Relaxed structures: P63/mmc Hf(10-11) on Pnma SrSnO3(001)

5 cells of Hf(10-11) on 2 of SrSnO3(001), with [1-543] along [110]; the film is strained by +1.6% and −0.2% in the plane and −0.4% along its normal. The learned potential PET-MAD placed the film on the substrate, for up to three pairs of terminations. DFT then relaxed up to 6 Å on each side of the interface, with the rest of the substrate held and the rest of the film rigid, and the same atoms of each slab alone.

The interface (Hf50O84Sn28Sr28), relaxed in r2SCAN+rVV10:
190
Lattice="5.7189 8.081 0 -5.7189 8.081 0 0 0 44.8" pbc="T T F"
O 1.72 4.113 6.919
O -3.999 8.008 6.92
O 1.72 8.008 6.92
O 1.72 12.194 6.919
O -0.328 2.02 7.497
O -0.328 10.101 7.497
Sr -2.89 10.103 7.637
Sr 2.829 10.103 7.637
Sr -2.854 6.062 7.839
Sr 2.865 6.063 7.839
Sn 0.104 3.989 8.004
Sn -5.614 8.132 8.004
Sn 0.105 8.132 8.004
Sn 0.104 12.07 8.004
O -0.292 6.061 8.096
O -0.292 14.142 8.096
O -1.674 3.822 9.059
O -1.675 8.299 9.058
O 4.044 8.299 9.058
O -1.674 11.903 9.059
O 1.123 3.783 9.725
O -4.596 8.337 9.726
O 1.122 8.337 9.726
O 1.123 11.864 9.725
O -2.981 6.06 10.371
O 2.738 6.06 10.371
Sr -0.198 2.021 10.819
Sn 2.857 4.04 10.766
Sr 0.133 6.061 10.816
Sn -2.861 8.08 10.766
Sn 2.858 8.08 10.766
Sr -0.198 10.101 10.819
Sn 2.857 12.121 10.766
Sr 0.133 14.142 10.816
O -2.743 10.101 11.153
O 2.976 10.101 11.153
O -1.244 4.323 12.024
O -1.244 7.799 12.024
O 4.475 7.799 12.024
O -1.244 12.404 12.024
O 1.616 4.323 12.399
O -4.103 7.799 12.399
O 1.616 7.799 12.399
O 1.616 12.404 12.399
O 0.071 2.02 13.261
O 0.071 10.101 13.261
Sn 0 0 13.641
Sn 0 4.04 13.641
Sr -2.712 6.061 13.612
Sr 3.007 6.061 13.612
Sn 0 8.081 13.641
Sn 0 12.121 13.641
Sr -3.007 10.101 13.67
Sr 2.712 10.101 13.67
O -0.071 6.061 14.021
O -0.071 14.142 14.021
O -1.615 3.758 14.883
O -1.616 8.363 14.883
O 4.103 8.363 14.883
O -1.615 11.839 14.883
O 1.244 3.758 15.258
O -4.475 8.363 15.258
O 1.244 8.363 15.258
O 1.244 11.839 15.258
O -2.93 6.061 16.119
O 2.789 6.061 16.119
Sr -0.148 2.02 16.471
Sn -2.859 4.04 16.5
Sn 2.86 4.04 16.5
Sr 0.148 6.061 16.529
Sn -2.86 8.081 16.5
Sn 2.859 8.081 16.5
Sr -0.148 10.101 16.471
Sr 0.148 14.142 16.529
O -2.789 10.101 16.88
O 2.93 10.101 16.88
O -1.244 4.323 17.742
O -1.244 7.799 17.742
O 4.475 7.799 17.742
O -1.244 12.404 17.742
O 1.616 4.323 18.117
O -4.103 7.799 18.117
O 1.616 7.799 18.117
O 1.616 12.404 18.117
O 0.071 2.02 18.979
O 0.071 10.101 18.979
Sr -2.712 6.061 19.33
Sr 3.007 6.061 19.33
Sn 0 0 19.359
Sn 0 4.04 19.359
Sn 0 8.081 19.359
Sr -3.007 10.101 19.388
Sr 2.712 10.101 19.388
Sn 0 12.121 19.359
O -0.071 6.061 19.739
O -0.071 14.142 19.739
O -1.615 3.758 20.601
O -1.616 8.363 20.601
O 4.103 8.363 20.601
O -1.615 11.839 20.601
O 1.232 3.778 20.994
O -4.487 8.343 20.994
O 1.211 8.344 21.017
O 1.211 11.858 21.017
O -2.924 6.052 21.902
O 2.795 6.069 21.902
Sr -0.182 2.019 22.093
Sn 2.849 4.035 22.223
Sr 0.124 6.044 22.224
Sn -2.87 8.086 22.223
Sn 2.857 8.097 22.2
Sn 2.857 12.105 22.199
Sr 0.124 14.159 22.225
Sr -0.114 10.101 22.276
O -2.709 10.101 22.559
O 2.909 10.101 22.557
O -1.272 4.303 23.48
O 4.446 7.818 23.482
O -1.282 7.827 23.599
O -1.283 12.374 23.6
O 1.589 4.415 23.871
O -4.13 7.705 23.871
O 1.594 7.916 23.9
O 1.594 12.285 23.9
O 0.518 2.018 24.392
Sr -2.677 6.013 24.786
Sr 3.041 6.108 24.788
Sr -2.816 10.102 24.972
Sr 2.693 10.101 25.023
O -0.087 10.101 25.051
Sn 0.015 0.214 25.199
Sn 0.011 3.822 25.193
Sn 0.047 8.009 25.272
Sn 0.048 12.194 25.273
O -2.348 8.564 27.036
O 2.256 8.693 27.029
O 2.257 11.513 27.027
O -2.35 11.641 27.036
O -2.203 5.499 27.052
O 3.515 6.626 27.053
Hf -1.339 3.665 27.784
Hf 4.38 8.459 27.785
Hf -1.361 6.981 28.056
Hf -1.38 10.103 28.065
Hf -1.362 13.224 28.055
Hf 1.757 7.012 28.279
Hf 1.755 13.197 28.273
Hf 1.665 10.104 28.413
Hf 1.693 3.584 28.453
Hf -4.026 8.54 28.452
Hf -0.158 2.022 30.34
Hf -0.111 5.296 30.33
Hf -0.111 14.909 30.329
Hf -0.068 8.475 30.381
Hf -0.067 11.731 30.381
Hf 2.968 5.253 30.771
Hf -2.751 6.872 30.771
Hf 2.964 8.431 30.778
Hf -2.744 10.103 30.767
Hf 2.964 11.777 30.777
Hf 1.195 3.638 32.768
Hf 1.195 6.87 32.768
Hf -4.524 8.486 32.768
Hf 1.195 10.103 32.768
Hf 1.195 13.335 32.768
Hf -1.43 2.023 33.192
Hf -1.43 5.255 33.192
Hf 4.289 6.872 33.192
Hf -1.43 8.488 33.192
Hf -1.43 11.72 33.192
Hf 2.484 5.253 35.169
Hf -3.235 6.869 35.169
Hf 2.483 8.485 35.169
Hf -3.235 10.101 35.169
Hf 2.483 11.718 35.169
Hf -0.13 0.412 35.66
Hf -0.13 3.645 35.66
Hf -0.13 6.877 35.66
Hf -0.13 10.109 35.66
Hf -0.13 13.342 35.66
Hf -2.028 5.253 37.513
Hf 3.691 6.869 37.513
Hf -2.028 8.485 37.513
Hf 3.691 10.101 37.513
Hf -2.028 11.717 37.513
Hf 1.126 2.02 37.898
Hf 1.126 5.253 37.898
Hf -4.593 6.869 37.898
Hf 1.126 8.485 37.898
Hf 1.126 11.717 37.898

The strained slab of P63/mmc Hf(10-11) alone (Hf50), relaxed in r2SCAN+rVV10:
50
Lattice="5.7189 8.081 0 -5.7189 8.081 0 0 0 23.04" pbc="T T F"
Hf -1.468 3.638 6.58
Hf -1.468 6.87 6.58
Hf 4.251 8.486 6.58
Hf -1.468 10.103 6.58
Hf -1.468 13.335 6.58
Hf 1.685 3.637 6.992
Hf 1.685 6.869 6.992
Hf -4.034 8.486 6.992
Hf 1.685 10.102 6.992
Hf 1.685 13.334 6.992
Hf -0.196 2.022 8.879
Hf -0.196 5.254 8.879
Hf -0.196 8.486 8.879
Hf -0.196 11.719 8.879
Hf -0.196 14.951 8.879
Hf 2.919 5.254 9.313
Hf -2.8 6.87 9.313
Hf 2.919 8.486 9.313
Hf -2.8 10.102 9.313
Hf 2.919 11.718 9.313
Hf 1.169 3.637 11.309
Hf 1.168 6.869 11.309
Hf -4.55 8.485 11.309
Hf 1.169 10.102 11.309
Hf 1.168 13.334 11.309
Hf -1.456 5.254 11.733
Hf 4.263 6.871 11.733
Hf -1.456 8.487 11.733
Hf 4.263 10.103 11.733
Hf -1.456 11.719 11.733
Hf 2.457 5.252 13.709
Hf -3.261 6.868 13.709
Hf 2.457 8.484 13.709
Hf -3.261 10.1 13.709
Hf 2.457 11.717 13.709
Hf -0.156 0.411 14.2
Hf -0.156 3.644 14.2
Hf -0.156 6.876 14.2
Hf -0.156 10.108 14.2
Hf -0.156 13.341 14.2
Hf -2.054 5.252 16.053
Hf 3.665 6.868 16.053
Hf -2.054 8.484 16.053
Hf 3.665 10.1 16.053
Hf -2.054 11.716 16.053
Hf 1.1 2.019 16.439
Hf 1.1 5.252 16.439
Hf -4.619 6.868 16.439
Hf 1.1 8.484 16.439
Hf 1.1 11.716 16.439

The interface (Hf50O84Sn28Sr28), relaxed in r2SCAN+rVV10:
190
Lattice="5.7189 8.081 0 -5.7189 8.081 0 0 0 44.8" pbc="T T F"
O -1.842 4.15 6.828
O -1.842 12.231 6.828
O -3.978 7.946 6.93
O 1.741 7.946 6.93
O 0.167 2.074 7.593
O 0.166 10.155 7.593
Sr -2.95 10.167 7.726
Sr 2.769 10.167 7.726
Sr -2.862 6.077 7.921
Sr 2.857 6.077 7.921
Sn -0.279 4.011 8.018
Sn -0.28 12.092 8.018
Sn -5.554 8.137 8.058
Sn 0.165 8.137 8.058
O -0.119 6.061 8.264
O -0.119 14.142 8.264
O -1.647 8.353 9.039
O 4.072 8.353 9.039
O 1.373 3.887 9.328
O 1.373 11.968 9.328
O -1.497 3.526 9.503
O -1.497 11.607 9.503
O -4.571 8.268 9.8
O 1.148 8.268 9.8
O -2.863 6.059 10.448
O 2.856 6.059 10.448
Sn 2.849 4.03 10.846
Sn -2.838 8.087 10.832
Sn 2.881 8.087 10.832
Sn 2.849 12.111 10.846
Sr -0.066 2.052 10.866
Sr 0.142 6.07 10.874
Sr -0.066 10.133 10.866
Sr 0.142 14.151 10.874
O -2.907 10.088 11.257
O 2.812 10.088 11.257
O -1.244 4.323 12.092
O -1.244 7.799 12.092
O 4.475 7.799 12.092
O -1.244 12.404 12.092
O 1.616 4.323 12.467
O -4.103 7.799 12.467
O 1.616 7.799 12.467
O 1.616 12.404 12.467
O 0.071 2.02 13.329
O 0.071 10.101 13.329
Sn 0 0 13.709
Sn 0 4.04 13.709
Sr -2.712 6.061 13.68
Sr 3.007 6.061 13.68
Sn 0 8.081 13.709
Sr -3.007 10.101 13.738
Sr 2.712 10.101 13.738
Sn 0 12.121 13.709
O -0.071 6.061 14.089
O -0.071 14.142 14.089
O -1.615 3.758 14.951
O -1.616 8.363 14.951
O 4.103 8.363 14.951
O -1.615 11.839 14.951
O 1.244 3.758 15.326
O -4.475 8.363 15.326
O 1.244 8.363 15.326
O 1.244 11.839 15.326
O -2.93 6.061 16.188
O 2.789 6.061 16.188
Sr -0.148 2.02 16.539
Sr -0.148 10.101 16.539
Sn -2.859 4.04 16.568
Sn 2.86 4.04 16.568
Sr 0.148 6.061 16.597
Sn -2.86 8.081 16.568
Sn 2.859 8.081 16.568
Sr 0.148 14.142 16.597
O -2.789 10.101 16.948
O 2.93 10.101 16.948
O -1.244 4.323 17.81
O -1.244 7.799 17.81
O 4.475 7.799 17.81
O -1.244 12.404 17.81
O 1.616 4.323 18.185
O -4.103 7.799 18.185
O 1.616 7.799 18.185
O 1.616 12.404 18.185
O 0.071 2.02 19.047
O 0.071 10.101 19.047
Sn 0 0 19.427
Sn 0 4.04 19.427
Sr -2.712 6.061 19.398
Sr 3.007 6.061 19.398
Sn 0 8.081 19.427
Sn 0 12.121 19.427
Sr -3.007 10.101 19.456
Sr 2.712 10.101 19.456
O -0.071 6.061 19.807
O -0.071 14.142 19.807
O -1.615 3.758 20.669
O -1.616 8.363 20.669
O 4.103 8.363 20.669
O -1.615 11.839 20.669
O 1.242 3.812 21.057
O 1.235 8.299 21.072
O -4.496 8.353 21.065
O 1.22 11.842 21.056
O 2.951 6.077 21.935
O -3.012 6.04 21.961
Sr -0.182 2.05 22.148
Sr -0.133 10.092 22.218
Sn 2.87 4.06 22.289
Sr 0.128 6.018 22.297
Sn -2.882 8.073 22.284
Sn 2.882 8.078 22.283
Sn 2.821 12.103 22.272
Sr 0.081 14.131 22.332
O -2.721 10.105 22.561
O 2.894 10.085 22.601
O -1.344 4.242 23.596
O -1.316 7.694 23.6
O 4.474 7.879 23.676
O -1.312 12.383 23.723
O 1.586 4.537 23.861
O 1.661 7.774 23.931
O -4.122 7.769 23.967
O 1.489 12.269 23.994
O 0.577 2.159 24.414
O -0.003 9.931 24.644
Sr -2.796 5.948 24.851
Sr 3.113 6.091 24.936
Sr -2.733 10.177 24.944
Sr 2.697 10.208 25.018
Sn 0.059 7.997 25.204
Sn 0.107 0.369 25.271
Sn 0.119 3.933 25.271
Sn -0.033 11.929 25.485
O 0.474 13.959 26.49
O 2.495 11.99 27
O -2.109 6.085 27.091
O 3.562 7.414 27.058
O -2.114 9.132 27.095
Hf -1.214 4.279 27.845
Hf -1.156 7.561 28.047
Hf 4.573 9.059 27.974
Hf -1.151 13.922 28.033
Hf -3.916 5.725 28.107
Hf -1.188 10.775 28.067
O 0.32 5.893 28.204
Hf 1.923 7.431 28.343
Hf 1.868 10.672 28.425
Hf 1.85 4.215 28.51
Hf -3.8 9.224 28.452
Hf 0.083 15.51 30.324
Hf 0.048 2.59 30.411
Hf 0.049 5.867 30.413
Hf 0.049 9.12 30.442
Hf 0.117 12.367 30.356
Hf -2.562 4.248 30.769
Hf 3.206 5.847 30.805
Hf -2.56 7.46 30.772
Hf 3.158 9.02 30.785
Hf -2.559 10.7 30.816
Hf 1.39 4.226 32.799
Hf 1.39 7.459 32.799
Hf -4.329 9.075 32.799
Hf 1.39 10.691 32.799
Hf 1.39 13.924 32.799
Hf -1.235 2.612 33.223
Hf -1.235 5.844 33.223
Hf 4.484 7.46 33.223
Hf -1.235 9.076 33.223
Hf -1.235 12.309 33.223
Hf 2.679 5.841 35.199
Hf -3.04 7.458 35.199
Hf 2.679 9.074 35.199
Hf -3.04 10.69 35.199
Hf 2.679 12.306 35.199
Hf 0.066 1.001 35.69
Hf 0.066 4.233 35.69
Hf 0.066 7.466 35.69
Hf 0.066 10.698 35.69
Hf 0.066 13.93 35.69
Hf -1.833 2.609 37.543
Hf -1.833 5.841 37.543
Hf 3.886 7.458 37.543
Hf -1.833 9.074 37.543
Hf -1.833 12.306 37.543
Hf 1.322 2.609 37.929
Hf 1.322 5.841 37.929
Hf -4.397 7.457 37.929
Hf 1.322 9.073 37.929
Hf 1.322 12.306 37.929
